Relaxed structures from a DFT study of a Si vacancy near the interface of pseudomorphic Si0.75Ge0.25 on Si(001)

They can include metastable forms and reference structures, such as a clean host or a free molecule. Learned potentials proposed many of the starting structures, and made any amorphous part.

A periodic cell (Ge30Si209, charge +2), relaxed in r2SCAN:
239
Lattice="12.174 0 0 0 12.174 0 0 0 32.9198" pbc="T T T"
Si 7.916 0.604 0.69
Si 11.561 1.861 0.693
Si 3.033 3.039 0.712
Si 6.678 4.292 0.689
Ge 10.341 5.479 0.717
Si 1.825 6.691 0.708
Si 5.467 7.932 0.706
Ge 9.121 9.141 0.713
Ge 0.628 10.318 0.693
Si 4.267 11.572 0.715
Ge 0.011 0.037 2.091
Si 3.655 1.222 2.082
Ge 7.307 2.45 2.084
Si 10.964 3.637 2.112
Si 2.4 4.858 2.063
Si 6.103 6.114 2.054
Si 9.748 7.316 2.119
Si 1.228 8.487 2.108
Si 4.855 9.746 2.086
Si 8.475 10.983 2.091
Ge 4.245 5.504 3.436
Si 7.911 6.713 3.437
Si 1.86 0.624 3.475
Si 5.467 1.804 3.461
Si 9.159 3.028 3.483
Si 0.598 4.284 3.469
Si 11.58 7.9 3.48
Si 3.037 9.144 3.465
Si 6.67 10.359 3.46
Ge 10.311 11.572 3.506
Si 6.085 0.009 4.839
Si 3.611 7.327 4.837
Si 7.291 8.521 4.787
Si 10.981 9.712 4.84
Si 2.459 10.981 4.824
Si 9.718 1.24 4.907
Ge 1.209 2.452 4.883
Ge 4.865 3.634 4.874
Ge 8.532 4.882 4.853
Si 12.168 6.088 4.867
Si 7.874 0.638 6.236
Si 1.828 6.69 6.23
Ge 5.478 7.891 6.203
Ge 9.129 9.082 6.205
Ge 0.631 10.37 6.245
Si 4.25 11.633 6.193
Si 11.533 1.833 6.28
Si 3.04 3.069 6.298
Si 6.709 4.249 6.253
Si 10.371 5.472 6.267
Si 12.165 0.029 7.65
Si 3.648 1.233 7.624
Si 7.302 2.445 7.626
Si 10.959 3.661 7.647
Si 2.434 4.906 7.644
Si 6.082 6.052 7.609
Si 9.714 7.271 7.635
Si 1.22 8.489 7.603
Ge 4.864 9.799 7.581
Ge 8.535 10.961 7.625
Si 1.827 0.632 8.994
Si 5.471 1.863 8.977
Si 9.126 3.042 9
Si 0.625 4.275 9.008
Si 4.295 5.471 9.012
Si 7.869 6.658 8.995
Ge 11.556 7.922 9.014
Ge 3.043 9.136 9.037
Si 6.663 10.357 9.014
Si 10.358 11.581 9.033
Ge 6.097 0.038 10.377
Si 9.722 1.226 10.371
Si 1.253 2.454 10.362
Si 4.872 3.654 10.38
Si 8.508 4.866 10.356
Si 0.083 6.1 10.38
Ge 7.189 8.49 10.403
Si 10.9 9.754 10.404
Si 2.353 10.977 10.373
Ge 3.853 7.323 10.49
Ge 11.586 1.805 11.745
Si 6.672 4.348 11.738
Ge 10.355 5.538 11.734
Si 7.927 0.669 11.78
Si 3.059 3.029 11.752
Si 1.902 6.694 11.796
Si 9.052 9.163 11.79
Si 0.572 10.329 11.77
Ge 4.228 11.498 11.757
Si 3.62 1.203 13.148
Si 7.302 2.511 13.124
Si 2.45 4.848 13.143
Si 6.038 6.174 13.124
Si 9.692 7.355 13.133
Si 1.237 8.518 13.118
Ge 4.934 9.557 13.109
Si 8.513 11.006 13.149
Ge 10.955 3.673 13.166
Si 0.001 12.136 13.153
Si 1.824 0.567 14.505
Ge 5.473 1.838 14.508
Si 9.087 3.095 14.523
Si 0.642 4.263 14.515
Si 4.248 5.51 14.503
Si 7.876 6.75 14.493
Ge 11.55 7.951 14.508
Si 3.038 9.08 14.517
Si 6.728 10.335 14.518
Si 10.348 11.567 14.51
Ge 9.711 1.234 15.894
Ge 1.227 2.422 15.902
Si 4.879 3.695 15.899
Si 8.484 4.906 15.879
Ge 0.011 6.078 15.92
Si 3.643 7.298 15.913
Si 7.316 8.54 15.911
Si 10.943 9.781 15.912
Si 2.451 10.943 15.875
Si 6.063 12.148 15.893
Si 7.874 0.59 17.273
Si 11.552 1.836 17.296
Si 3.071 3.069 17.275
Si 6.69 4.288 17.265
Si 10.307 5.484 17.27
Si 1.847 6.706 17.307
Si 5.478 7.926 17.258
Si 9.137 9.141 17.278
Si 0.616 10.355 17.252
Si 4.25 11.558 17.259
Si 0.002 0.005 18.631
Si 3.661 1.226 18.623
Si 7.286 2.441 18.62
Si 10.935 3.663 18.637
Si 6.08 6.106 18.635
Si 9.736 7.313 18.638
Si 1.215 8.54 18.637
Si 4.865 9.743 18.632
Si 8.512 10.959 18.642
Si 2.436 4.873 18.652
Si 1.827 0.624 19.987
Si 5.475 1.834 19.996
Si 9.115 3.041 19.992
Si 0.596 4.272 19.995
Si 4.262 5.489 20.005
Si 7.907 6.707 19.998
Si 11.564 7.921 19.996
Si 3.041 9.144 19.999
Si 6.687 10.351 20
Si 10.348 11.568 19.993
Si 6.085 0.007 21.359
Si 9.734 1.221 21.356
Si 1.208 2.444 21.354
Si 4.866 3.66 21.362
Si 8.511 4.874 21.353
Si 12.17 6.097 21.36
Si 3.646 7.316 21.362
Si 7.298 8.529 21.364
Si 10.95 9.745 21.358
Si 2.434 10.973 21.356
Si 7.911 0.612 22.721
Si 11.56 1.833 22.718
Si 3.036 3.053 22.717
Si 6.692 4.266 22.723
Si 10.341 5.482 22.715
Si 1.822 6.705 22.722
Si 5.473 7.921 22.724
Si 9.126 9.138 22.722
Si 0.605 10.36 22.716
Si 4.259 11.577 22.721
Si 12.167 0.009 24.082
Si 3.646 1.229 24.081
Si 7.302 2.439 24.082
Si 10.951 3.66 24.081
Si 2.429 4.879 24.082
Si 6.082 6.094 24.083
Si 9.733 7.309 24.08
Si 1.212 8.534 24.08
Si 4.865 9.749 24.082
Si 8.518 10.963 24.085
Si 1.821 0.618 25.442
Si 5.474 1.833 25.442
Si 9.127 3.049 25.444
Si 0.604 4.27 25.443
Si 4.256 5.484 25.443
Si 7.91 6.701 25.444
Si 11.56 7.92 25.441
Si 3.039 9.141 25.441
Si 6.691 10.354 25.445
Si 10.344 11.573 25.446
Si 6.08 0.007 26.805
Si 9.735 1.226 26.809
Si 1.213 2.445 26.806
Si 4.865 3.659 26.803
Si 8.515 4.874 26.806
Si 12.168 6.096 26.805
Si 3.647 7.313 26.8
Si 7.301 8.528 26.804
Si 10.952 9.746 26.805
Si 2.43 10.967 26.803
Si 7.905 0.616 28.166
Si 11.563 1.836 28.169
Si 3.042 3.052 28.166
Si 6.689 4.265 28.167
Si 10.342 5.482 28.166
Si 1.824 6.705 28.164
Si 5.475 7.917 28.161
Si 9.127 9.139 28.167
Si 0.607 10.355 28.164
Si 4.255 11.573 28.168
Si 0.001 0.008 29.525
Si 3.649 1.227 29.531
Si 7.294 2.439 29.531
Si 10.953 3.661 29.534
Si 2.433 4.88 29.525
Si 6.075 6.091 29.526
Si 9.73 7.309 29.524
Si 1.217 8.531 29.527
Si 4.868 9.742 29.521
Si 8.517 10.967 29.529
Si 1.825 0.615 30.892
Si 5.472 1.833 30.901
Si 9.122 3.046 30.89
Si 0.612 4.271 30.889
Si 4.253 5.486 30.896
Si 7.9 6.703 30.882
Si 11.561 7.914 30.878
Si 3.05 9.131 30.887
Si 6.689 10.356 30.887
Si 10.349 11.58 30.884
Si 8.492 4.873 32.238
Si 0.014 6.102 32.246
Si 7.273 8.522 32.242
Si 10.951 9.745 32.222
Si 2.47 10.968 32.24
Si 6.085 0.004 32.26
Si 9.739 1.226 32.258
Si 1.216 2.444 32.254
Si 4.852 3.659 32.263
Si 3.646 7.31 32.265

A periodic cell (Ge30Si209, charge +2), relaxed in HSE06:
239
Lattice="12.174 0 0 0 12.174 0 0 0 32.9198" pbc="T T T"
Si 7.917 0.595 0.686
Si 11.564 1.853 0.69
Si 3.038 3.028 0.709
Si 6.679 4.285 0.688
Ge 10.342 5.47 0.715
Si 1.83 6.683 0.707
Si 5.468 7.925 0.704
Ge 9.119 9.133 0.711
Ge 0.63 10.305 0.687
Si 4.269 11.564 0.713
Ge 0.015 0.023 2.085
Si 3.659 1.211 2.081
Ge 7.31 2.439 2.082
Si 10.967 3.626 2.108
Si 2.405 4.846 2.056
Si 6.107 6.108 2.051
Si 9.752 7.308 2.118
Si 1.232 8.479 2.108
Si 4.856 9.738 2.086
Si 8.474 10.977 2.09
Ge 4.248 5.494 3.432
Si 7.913 6.706 3.433
Si 1.865 0.606 3.47
Si 5.469 1.79 3.462
Si 9.163 3.017 3.481
Si 0.604 4.272 3.457
Si 11.583 7.891 3.475
Si 3.042 9.137 3.467
Si 6.67 10.351 3.46
Ge 10.313 11.564 3.501
Ge 8.534 4.873 4.85
Si 3.61 7.316 4.836
Si 7.297 8.514 4.784
Si 10.987 9.704 4.834
Si 2.471 10.973 4.832
Si 6.089 12.172 4.845
Si 9.719 1.234 4.907
Ge 1.204 2.432 4.871
Ge 4.867 3.622 4.873
Si 0.005 6.074 4.851
Si 7.883 0.625 6.238
Si 10.387 5.458 6.246
Si 1.822 6.678 6.218
Ge 5.482 7.876 6.196
Ge 9.139 9.077 6.196
Ge 0.635 10.36 6.24
Si 4.267 11.616 6.212
Si 11.531 1.82 6.281
Si 3.03 3.043 6.283
Si 6.707 4.247 6.257
Si 3.655 1.228 7.631
Si 7.302 2.44 7.624
Si 10.954 3.654 7.645
Si 2.417 4.871 7.612
Si 6.081 6.045 7.619
Si 9.734 7.248 7.604
Si 1.228 8.478 7.601
Ge 4.888 9.773 7.603
Ge 8.54 10.954 7.634
Si 0.003 0.024 7.651
Si 1.84 0.617 8.997
Si 5.489 1.848 8.987
Si 9.116 3.026 9.001
Si 0.615 4.259 9
Si 4.254 5.434 8.967
Si 7.912 6.654 8.951
Ge 11.556 7.916 9.001
Ge 3.038 9.125 9.028
Si 6.698 10.333 9.026
Si 10.376 11.579 9.03
Ge 6.117 0.02 10.39
Si 9.729 1.224 10.374
Si 1.252 2.443 10.355
Si 4.844 3.66 10.384
Si 8.485 4.878 10.352
Si 0.029 6.074 10.372
Ge 7.318 8.455 10.415
Si 10.957 9.767 10.406
Si 2.379 10.965 10.385
Ge 3.704 7.215 10.456
Ge 11.593 1.797 11.748
Si 6.666 4.307 11.711
Ge 10.326 5.518 11.732
Si 7.936 0.678 11.783
Si 3.05 3.011 11.756
Si 1.804 6.666 11.789
Si 9.132 9.201 11.772
Si 0.602 10.337 11.774
Ge 4.238 11.514 11.763
Si 5.582 7.673 11.896
Si 7.303 2.537 13.14
Si 2.47 4.852 13.114
Si 9.658 7.355 13.106
Si 1.215 8.51 13.12
Si 3.621 1.196 13.154
Ge 10.976 3.673 13.17
Ge 4.903 9.606 13.2
Si 8.514 11.01 13.157
Si 0.007 12.132 13.164
Si 1.825 0.565 14.519
Ge 5.476 1.828 14.521
Si 9.106 3.09 14.536
Si 0.669 4.263 14.54
Si 7.912 6.757 14.545
Ge 11.524 7.946 14.527
Si 6.723 10.373 14.55
Si 10.345 11.569 14.517
Si 4.181 5.464 14.594
Si 2.993 9.104 14.551
Ge 9.712 1.23 15.911
Ge 1.234 2.413 15.918
Si 4.904 3.681 15.916
Si 8.47 4.897 15.879
Ge 0.009 6.075 15.926
Si 3.661 7.325 15.914
Si 7.277 8.549 15.908
Si 10.926 9.783 15.923
Si 2.425 10.944 15.905
Si 6.077 12.159 15.929
Si 7.875 0.6 17.305
Si 11.55 1.835 17.315
Si 3.065 3.069 17.298
Si 6.697 4.284 17.298
Si 10.306 5.485 17.285
Si 1.849 6.695 17.316
Si 5.475 7.928 17.29
Si 9.13 9.129 17.284
Si 0.599 10.36 17.275
Si 4.244 11.561 17.272
Si 3.666 1.222 18.64
Si 9.728 7.31 18.648
Si 1.219 8.541 18.643
Si 12.167 0.003 18.652
Si 7.295 2.441 18.651
Si 10.931 3.661 18.65
Si 2.444 4.874 18.667
Si 6.082 6.104 18.655
Si 4.858 9.751 18.651
Si 8.501 10.952 18.652
Si 1.825 0.624 19.999
Si 5.476 1.833 20.015
Si 9.118 3.044 20.017
Si 0.594 4.273 20.006
Si 4.264 5.489 20.025
Si 7.907 6.705 20.017
Si 11.566 7.914 20.003
Si 3.038 9.142 20.014
Si 6.684 10.348 20.017
Si 10.34 11.56 20.005
Si 6.084 0.005 21.373
Si 9.731 1.214 21.368
Si 1.208 2.442 21.363
Si 4.866 3.657 21.377
Si 8.514 4.874 21.372
Si 12.17 6.095 21.371
Si 3.646 7.316 21.376
Si 7.297 8.527 21.379
Si 10.951 9.74 21.367
Si 2.432 10.972 21.367
Si 7.909 0.608 22.733
Si 11.559 1.827 22.725
Si 3.034 3.052 22.728
Si 6.692 4.263 22.736
Si 10.342 5.482 22.729
Si 1.821 6.703 22.733
Si 5.472 7.918 22.737
Si 9.128 9.132 22.732
Si 0.605 10.355 22.725
Si 4.257 11.573 22.731
Si 12.168 0.004 24.089
Si 3.644 1.225 24.088
Si 7.302 2.436 24.092
Si 10.951 3.654 24.088
Si 2.428 4.875 24.091
Si 6.082 6.09 24.094
Si 9.736 7.306 24.091
Si 1.212 8.53 24.089
Si 4.865 9.746 24.091
Si 8.52 10.959 24.094
Si 1.82 0.614 25.449
Si 5.473 1.828 25.448
Si 0.603 4.264 25.449
Si 4.256 5.48 25.45
Si 3.039 9.136 25.449
Si 9.127 3.044 25.451
Si 7.91 6.696 25.451
Si 11.561 7.917 25.45
Si 6.692 10.35 25.451
Si 10.345 11.569 25.453
Si 6.081 0.002 26.809
Si 9.736 1.221 26.815
Si 1.214 2.44 26.811
Si 4.866 3.653 26.808
Si 8.516 4.868 26.811
Si 12.169 6.09 26.811
Si 3.647 7.308 26.806
Si 7.303 8.522 26.809
Si 10.954 9.742 26.812
Si 2.431 10.962 26.808
Si 7.906 0.61 28.169
Si 11.565 1.831 28.174
Si 3.043 3.046 28.17
Si 6.69 4.258 28.171
Si 10.342 5.476 28.169
Si 1.824 6.699 28.167
Si 5.476 7.91 28.163
Si 9.127 9.133 28.171
Si 0.608 10.35 28.168
Si 4.256 11.568 28.17
Si 0.003 0.002 29.527
Si 3.651 1.222 29.533
Si 7.296 2.432 29.533
Si 10.955 3.655 29.538
Si 2.435 4.874 29.527
Si 6.076 6.084 29.527
Si 9.73 7.301 29.525
Si 1.218 8.525 29.528
Si 4.87 9.736 29.52
Si 8.518 10.961 29.531
Si 1.827 0.609 30.892
Si 5.474 1.826 30.901
Si 9.123 3.038 30.891
Si 0.616 4.265 30.891
Si 4.255 5.479 30.897
Si 7.9 6.695 30.882
Si 11.562 7.906 30.876
Si 3.053 9.124 30.886
Si 6.688 10.349 30.886
Si 10.35 11.573 30.883
Si 8.492 4.865 32.236
Si 0.018 6.097 32.245
Si 7.272 8.515 32.239
Si 10.951 9.735 32.217
Si 2.474 10.96 32.237
Si 9.742 1.217 32.258
Si 1.22 2.437 32.253
Si 4.855 3.652 32.262
Si 3.648 7.304 32.265
Si 6.086 12.169 32.258

A periodic cell (Ge30Si209, charge +1, net moment 1 μB), relaxed in HSE06:
239
Lattice="12.174 0 0 0 12.174 0 0 0 32.9198" pbc="T T T"
Si 7.919 0.596 0.686
Si 11.567 1.854 0.688
Si 3.041 3.028 0.708
Si 6.682 4.285 0.689
Ge 10.344 5.472 0.715
Si 1.831 6.684 0.707
Si 5.469 7.926 0.705
Ge 9.12 9.135 0.711
Ge 0.631 10.306 0.685
Si 4.271 11.564 0.713
Ge 0.018 0.025 2.083
Si 3.662 1.212 2.081
Ge 7.314 2.44 2.083
Si 10.97 3.627 2.106
Si 2.41 4.847 2.054
Si 6.109 6.109 2.052
Si 9.753 7.311 2.117
Si 1.235 8.481 2.107
Si 4.858 9.74 2.087
Si 8.476 10.979 2.091
Ge 4.251 5.495 3.434
Si 7.915 6.708 3.434
Si 1.867 0.606 3.469
Si 5.473 1.791 3.462
Si 9.168 3.018 3.482
Si 0.61 4.271 3.452
Si 11.585 7.896 3.471
Si 3.043 9.141 3.468
Si 6.672 10.354 3.461
Ge 10.317 11.569 3.5
Si 6.093 0 4.847
Si 0.011 6.076 4.839
Si 3.615 7.321 4.836
Si 7.302 8.517 4.784
Si 10.995 9.712 4.831
Si 2.475 10.978 4.836
Si 9.722 1.235 4.91
Ge 1.204 2.429 4.869
Ge 4.87 3.622 4.874
Ge 8.537 4.874 4.85
Si 7.887 0.627 6.241
Si 10.4 5.457 6.236
Si 1.822 6.683 6.212
Ge 5.487 7.882 6.199
Ge 9.148 9.086 6.189
Ge 0.639 10.364 6.246
Si 4.27 11.623 6.217
Si 11.535 1.822 6.286
Si 3.029 3.039 6.278
Si 6.71 4.246 6.259
Si 3.662 1.236 7.638
Si 7.303 2.437 7.626
Si 10.952 3.656 7.648
Si 2.408 4.87 7.595
Si 6.085 6.048 7.616
Si 9.757 7.254 7.582
Si 1.239 8.483 7.603
Ge 4.895 9.781 7.606
Ge 8.543 10.955 7.636
Si 0.008 0.028 7.662
Si 4.241 5.423 8.944
Si 7.942 6.663 8.918
Si 1.849 0.618 9.009
Si 5.489 1.864 9.003
Si 9.111 3.044 9.005
Si 0.617 4.259 9
Ge 11.565 7.919 9.002
Ge 3.052 9.114 9.034
Si 6.708 10.333 9.034
Si 10.374 11.589 9.038
Si 8.463 4.89 10.337
Ge 6.121 0.024 10.394
Si 9.721 1.238 10.377
Si 1.266 2.45 10.363
Si 4.867 3.686 10.384
Si 0.039 6.076 10.377
Ge 3.719 7.199 10.44
Ge 7.315 8.437 10.392
Si 10.957 9.77 10.408
Si 2.396 10.958 10.389
Ge 11.593 1.808 11.747
Si 6.576 4.638 11.733
Ge 10.316 5.523 11.715
Si 7.906 0.771 11.797
Si 3.074 3.011 11.759
Si 1.83 6.639 11.793
Si 9.114 9.227 11.761
Si 0.611 10.331 11.773
Ge 4.272 11.436 11.781
Si 5.69 7.386 11.854
Si 3.641 1.165 13.141
Si 7.244 2.698 13.098
Si 2.497 4.841 13.149
Si 9.664 7.375 13.091
Si 1.233 8.495 13.112
Si 8.498 11.057 13.141
Ge 10.965 3.687 13.172
Ge 4.96 9.443 13.161
Si 0.011 12.134 13.158
Si 1.834 0.562 14.509
Ge 5.477 1.866 14.507
Si 9.077 3.111 14.513
Si 0.672 4.26 14.525
Ge 11.537 7.944 14.527
Si 3.023 9.065 14.543
Si 6.72 10.358 14.525
Si 10.34 11.575 14.505
Si 4.262 5.491 14.576
Si 8.028 6.792 14.648
Ge 9.696 1.243 15.889
Ge 1.234 2.41 15.912
Si 4.864 3.687 15.929
Si 8.487 4.884 15.917
Ge 0.014 6.067 15.928
Si 3.639 7.29 15.931
Si 7.281 8.575 15.935
Si 10.927 9.788 15.913
Si 2.441 10.928 15.878
Si 6.071 12.165 15.892
Si 7.865 0.595 17.285
Si 11.543 1.835 17.298
Si 3.062 3.057 17.309
Si 6.678 4.276 17.296
Si 10.325 5.482 17.304
Si 1.844 6.699 17.332
Si 5.461 7.925 17.288
Si 9.145 9.136 17.297
Si 0.609 10.355 17.259
Si 4.246 11.565 17.255
Si 12.165 0 18.635
Si 3.654 1.211 18.641
Si 7.288 2.435 18.642
Si 1.206 8.541 18.648
Si 4.856 9.755 18.641
Si 10.936 3.65 18.658
Si 2.432 4.866 18.672
Si 6.079 6.103 18.652
Si 9.732 7.31 18.656
Si 8.5 10.961 18.652
Si 1.818 0.613 19.998
Si 5.47 1.826 20.01
Si 9.112 3.036 20.011
Si 0.594 4.266 20.015
Si 4.259 5.486 20.021
Si 7.904 6.703 20.015
Si 11.563 7.919 20.014
Si 3.035 9.145 20.008
Si 6.68 10.349 20.012
Si 10.343 11.561 20.001
Si 6.082 0.004 21.372
Si 9.731 1.212 21.367
Si 1.207 2.434 21.366
Si 4.864 3.654 21.372
Si 8.512 4.87 21.368
Si 12.167 6.092 21.373
Si 3.643 7.316 21.369
Si 7.294 8.527 21.375
Si 10.945 9.743 21.371
Si 2.426 10.967 21.368
Si 7.908 0.606 22.731
Si 11.557 1.824 22.727
Si 3.034 3.047 22.726
Si 6.69 4.261 22.732
Si 10.339 5.479 22.728
Si 1.821 6.702 22.731
Si 5.47 7.917 22.732
Si 9.122 9.133 22.733
Si 0.602 10.352 22.728
Si 4.254 11.571 22.729
Si 12.167 0.002 24.091
Si 3.645 1.223 24.088
Si 7.301 2.435 24.089
Si 10.95 3.653 24.087
Si 2.429 4.873 24.087
Si 6.08 6.089 24.089
Si 9.732 7.305 24.089
Si 1.21 8.526 24.09
Si 4.863 9.744 24.089
Si 8.517 10.958 24.095
Si 1.82 0.613 25.449
Si 5.473 1.827 25.447
Si 9.127 3.042 25.45
Si 0.604 4.263 25.447
Si 4.256 5.479 25.447
Si 7.908 6.695 25.449
Si 11.559 7.914 25.449
Si 3.038 9.135 25.448
Si 6.689 10.349 25.451
Si 10.343 11.567 25.454
Si 6.08 0.001 26.809
Si 9.736 1.22 26.814
Si 1.214 2.439 26.81
Si 4.866 3.652 26.806
Si 8.516 4.867 26.809
Si 12.168 6.088 26.81
Si 3.647 7.306 26.804
Si 7.301 8.521 26.808
Si 10.953 9.74 26.811
Si 2.431 10.961 26.808
Si 7.906 0.609 28.169
Si 11.565 1.831 28.172
Si 3.043 3.046 28.169
Si 6.69 4.258 28.17
Si 10.342 5.475 28.169
Si 1.824 6.698 28.166
Si 5.475 7.91 28.163
Si 9.126 9.132 28.17
Si 0.608 10.349 28.168
Si 4.255 11.568 28.17
Si 0.004 0.002 29.526
Si 3.651 1.222 29.532
Si 7.298 2.432 29.532
Si 10.955 3.655 29.538
Si 2.436 4.874 29.526
Si 6.077 6.084 29.526
Si 9.731 7.301 29.524
Si 1.219 8.524 29.528
Si 4.87 9.735 29.52
Si 8.518 10.96 29.53
Si 1.828 0.609 30.891
Si 5.475 1.826 30.901
Si 9.124 3.039 30.891
Si 0.617 4.266 30.89
Si 4.256 5.479 30.897
Si 7.9 6.696 30.882
Si 11.562 7.906 30.875
Si 3.053 9.124 30.886
Si 6.689 10.349 30.886
Si 10.35 11.573 30.882
Si 8.494 4.866 32.236
Si 0.02 6.097 32.245
Si 7.272 8.515 32.239
Si 10.952 9.735 32.216
Si 2.476 10.96 32.236
Si 9.744 1.217 32.257
Si 1.222 2.438 32.251
Si 4.858 3.652 32.262
Si 3.65 7.304 32.265
Si 6.087 12.17 32.258

A periodic cell (Ge30Si209), relaxed in HSE06:
239
Lattice="12.174 0 0 0 12.174 0 0 0 32.9198" pbc="T T T"
Si 7.917 0.598 0.686
Si 11.565 1.855 0.685
Si 3.041 3.027 0.708
Si 6.682 4.286 0.69
Ge 10.344 5.473 0.715
Si 1.83 6.681 0.707
Si 5.468 7.925 0.707
Ge 9.119 9.136 0.711
Ge 0.63 10.305 0.683
Si 4.27 11.563 0.714
Ge 0.015 0.024 2.078
Si 3.66 1.211 2.08
Ge 7.313 2.441 2.085
Si 10.97 3.628 2.104
Si 2.409 4.844 2.056
Si 6.108 6.109 2.055
Si 9.751 7.312 2.118
Si 1.233 8.478 2.105
Si 4.856 9.738 2.088
Si 8.473 10.98 2.09
Ge 4.248 5.494 3.438
Si 7.915 6.709 3.437
Si 1.862 0.603 3.464
Si 5.47 1.792 3.462
Si 9.169 3.021 3.482
Si 0.607 4.266 3.453
Si 11.582 7.898 3.471
Si 3.037 9.138 3.468
Si 6.67 10.352 3.461
Ge 10.314 11.571 3.496
Si 6.09 0 4.843
Si 0.008 6.074 4.836
Si 3.609 7.32 4.839
Si 7.303 8.518 4.788
Si 10.991 9.717 4.829
Si 2.465 10.976 4.832
Si 9.724 1.236 4.907
Ge 1.198 2.42 4.868
Ge 4.862 3.619 4.878
Ge 8.537 4.873 4.853
Si 7.888 0.626 6.231
Si 10.402 5.454 6.238
Si 1.811 6.685 6.212
Ge 5.484 7.885 6.198
Ge 9.152 9.088 6.194
Ge 0.628 10.372 6.25
Si 4.26 11.624 6.205
Si 11.533 1.815 6.296
Si 3.015 3.035 6.28
Si 6.707 4.244 6.258
Si 3.652 1.227 7.634
Si 7.302 2.429 7.617
Si 2.387 4.867 7.592
Si 6.081 6.047 7.611
Si 9.767 7.252 7.584
Si 1.223 8.489 7.601
Ge 4.888 9.791 7.595
Ge 8.545 10.963 7.633
Si 0.002 0.026 7.688
Si 10.953 3.651 7.653
Si 4.221 5.421 8.923
Si 7.947 6.66 8.906
Si 1.85 0.626 9.03
Si 5.483 1.852 8.985
Si 9.109 3.034 8.997
Si 0.603 4.265 9.023
Ge 11.568 7.912 9.025
Ge 3.035 9.131 9.013
Si 6.704 10.347 9.016
Si 10.365 11.575 9.066
Si 4.873 3.678 10.348
Si 8.466 4.878 10.318
Ge 6.118 0.026 10.394
Si 9.72 1.239 10.39
Si 1.278 2.468 10.391
Si 0.026 6.073 10.425
Ge 3.691 7.216 10.393
Ge 7.308 8.452 10.353
Si 10.931 9.744 10.446
Si 2.388 10.956 10.401
Si 6.552 4.681 11.678
Ge 10.269 5.544 11.748
Si 7.899 0.78 11.807
Ge 11.596 1.819 11.762
Si 3.11 3.04 11.776
Si 1.853 6.637 11.812
Si 5.668 7.369 11.752
Si 9.072 9.177 11.798
Si 0.6 10.318 11.788
Ge 4.276 11.424 11.789
Si 3.665 1.174 13.143
Si 7.26 2.741 13.085
Si 1.179 8.469 13.136
Ge 4.952 9.401 13.146
Si 8.473 11.043 13.146
Ge 11.021 3.72 13.187
Si 2.709 4.917 13.192
Si 9.424 7.291 13.181
Si 0.01 12.133 13.165
Si 1.848 0.566 14.507
Ge 5.505 1.884 14.515
Si 9.099 3.148 14.524
Si 0.786 4.309 14.514
Ge 11.413 7.899 14.498
Si 3.008 9.04 14.544
Si 6.704 10.317 14.54
Si 10.329 11.566 14.505
Si 4.651 5.618 14.596
Si 7.497 6.604 14.592
Ge 9.696 1.25 15.877
Ge 1.254 2.427 15.901
Si 8.465 4.911 15.932
Ge 0.017 6.075 15.923
Si 7.277 8.519 15.943
Si 10.915 9.768 15.908
Si 2.449 10.921 15.872
Si 6.079 12.156 15.886
Si 4.909 3.71 15.951
Si 3.685 7.29 15.95
Si 0.606 10.348 17.242
Si 7.874 0.586 17.285
Si 11.552 1.844 17.281
Si 3.081 3.078 17.3
Si 6.711 4.244 17.342
Si 10.315 5.477 17.289
Si 1.859 6.7 17.315
Si 5.464 7.963 17.331
Si 9.124 9.118 17.286
Si 4.251 11.571 17.255
Si 12.171 0.002 18.618
Si 3.664 1.224 18.633
Si 10.937 3.653 18.649
Si 1.224 8.543 18.637
Si 8.509 10.948 18.645
Si 7.302 2.407 18.672
Si 2.435 4.873 18.672
Si 6.086 6.103 18.657
Si 9.745 7.307 18.653
Si 4.857 9.78 18.672
Si 1.823 0.619 19.985
Si 5.472 1.818 20.022
Si 9.129 3.028 20.02
Si 0.594 4.265 20.009
Si 4.263 5.489 20.022
Si 7.915 6.703 20.014
Si 11.575 7.919 20.004
Si 3.032 9.155 20.017
Si 6.693 10.359 20.023
Si 10.348 11.562 19.991
Si 6.087 0.004 21.386
Si 9.745 1.206 21.372
Si 1.212 2.436 21.36
Si 4.868 3.655 21.373
Si 8.52 4.868 21.367
Si 0 6.094 21.369
Si 3.647 7.319 21.37
Si 7.302 8.527 21.375
Si 10.955 9.744 21.362
Si 2.425 10.977 21.37
Si 7.918 0.609 22.736
Si 11.567 1.824 22.73
Si 3.037 3.047 22.725
Si 6.696 4.261 22.731
Si 10.346 5.481 22.726
Si 1.824 6.702 22.73
Si 5.475 7.918 22.731
Si 9.131 9.135 22.729
Si 0.602 10.358 22.729
Si 4.254 11.571 22.734
Si 12.171 0.003 24.096
Si 3.648 1.224 24.09
Si 7.308 2.437 24.091
Si 10.957 3.654 24.086
Si 2.432 4.873 24.087
Si 6.085 6.089 24.088
Si 9.738 7.306 24.087
Si 1.213 8.529 24.087
Si 4.865 9.743 24.091
Si 8.523 10.957 24.095
Si 5.478 1.828 25.447
Si 9.132 3.045 25.45
Si 0.607 4.264 25.448
Si 4.259 5.479 25.446
Si 7.912 6.696 25.447
Si 11.563 7.916 25.449
Si 3.04 9.134 25.448
Si 6.693 10.349 25.45
Si 1.825 0.613 25.452
Si 10.346 11.569 25.456
Si 6.083 0.001 26.808
Si 9.738 1.221 26.815
Si 1.217 2.44 26.811
Si 4.869 3.653 26.806
Si 8.519 4.869 26.809
Si 12.171 6.09 26.81
Si 3.649 7.306 26.804
Si 7.304 8.521 26.807
Si 10.956 9.74 26.812
Si 2.434 10.96 26.809
Si 7.908 0.61 28.169
Si 11.567 1.832 28.173
Si 3.046 3.046 28.169
Si 6.692 4.259 28.169
Si 10.344 5.476 28.169
Si 1.827 6.699 28.167
Si 5.477 7.91 28.162
Si 9.128 9.132 28.17
Si 0.61 10.349 28.168
Si 4.258 11.567 28.171
Si 0.005 0.002 29.527
Si 3.653 1.222 29.532
Si 7.298 2.433 29.532
Si 10.956 3.655 29.538
Si 2.438 4.874 29.527
Si 6.078 6.084 29.526
Si 9.732 7.301 29.525
Si 1.221 8.524 29.528
Si 4.872 9.735 29.52
Si 8.519 10.96 29.53
Si 1.829 0.609 30.891
Si 5.475 1.827 30.901
Si 9.124 3.04 30.891
Si 0.617 4.266 30.889
Si 4.257 5.479 30.898
Si 7.901 6.696 30.882
Si 11.563 7.906 30.875
Si 3.055 9.123 30.887
Si 6.69 10.349 30.886
Si 10.351 11.573 30.882
Si 8.494 4.866 32.237
Si 0.02 6.097 32.244
Si 7.272 8.515 32.24
Si 10.951 9.734 32.215
Si 2.476 10.959 32.236
Si 9.742 1.218 32.256
Si 1.222 2.438 32.25
Si 4.859 3.652 32.263
Si 3.65 7.303 32.266
Si 6.087 12.17 32.258
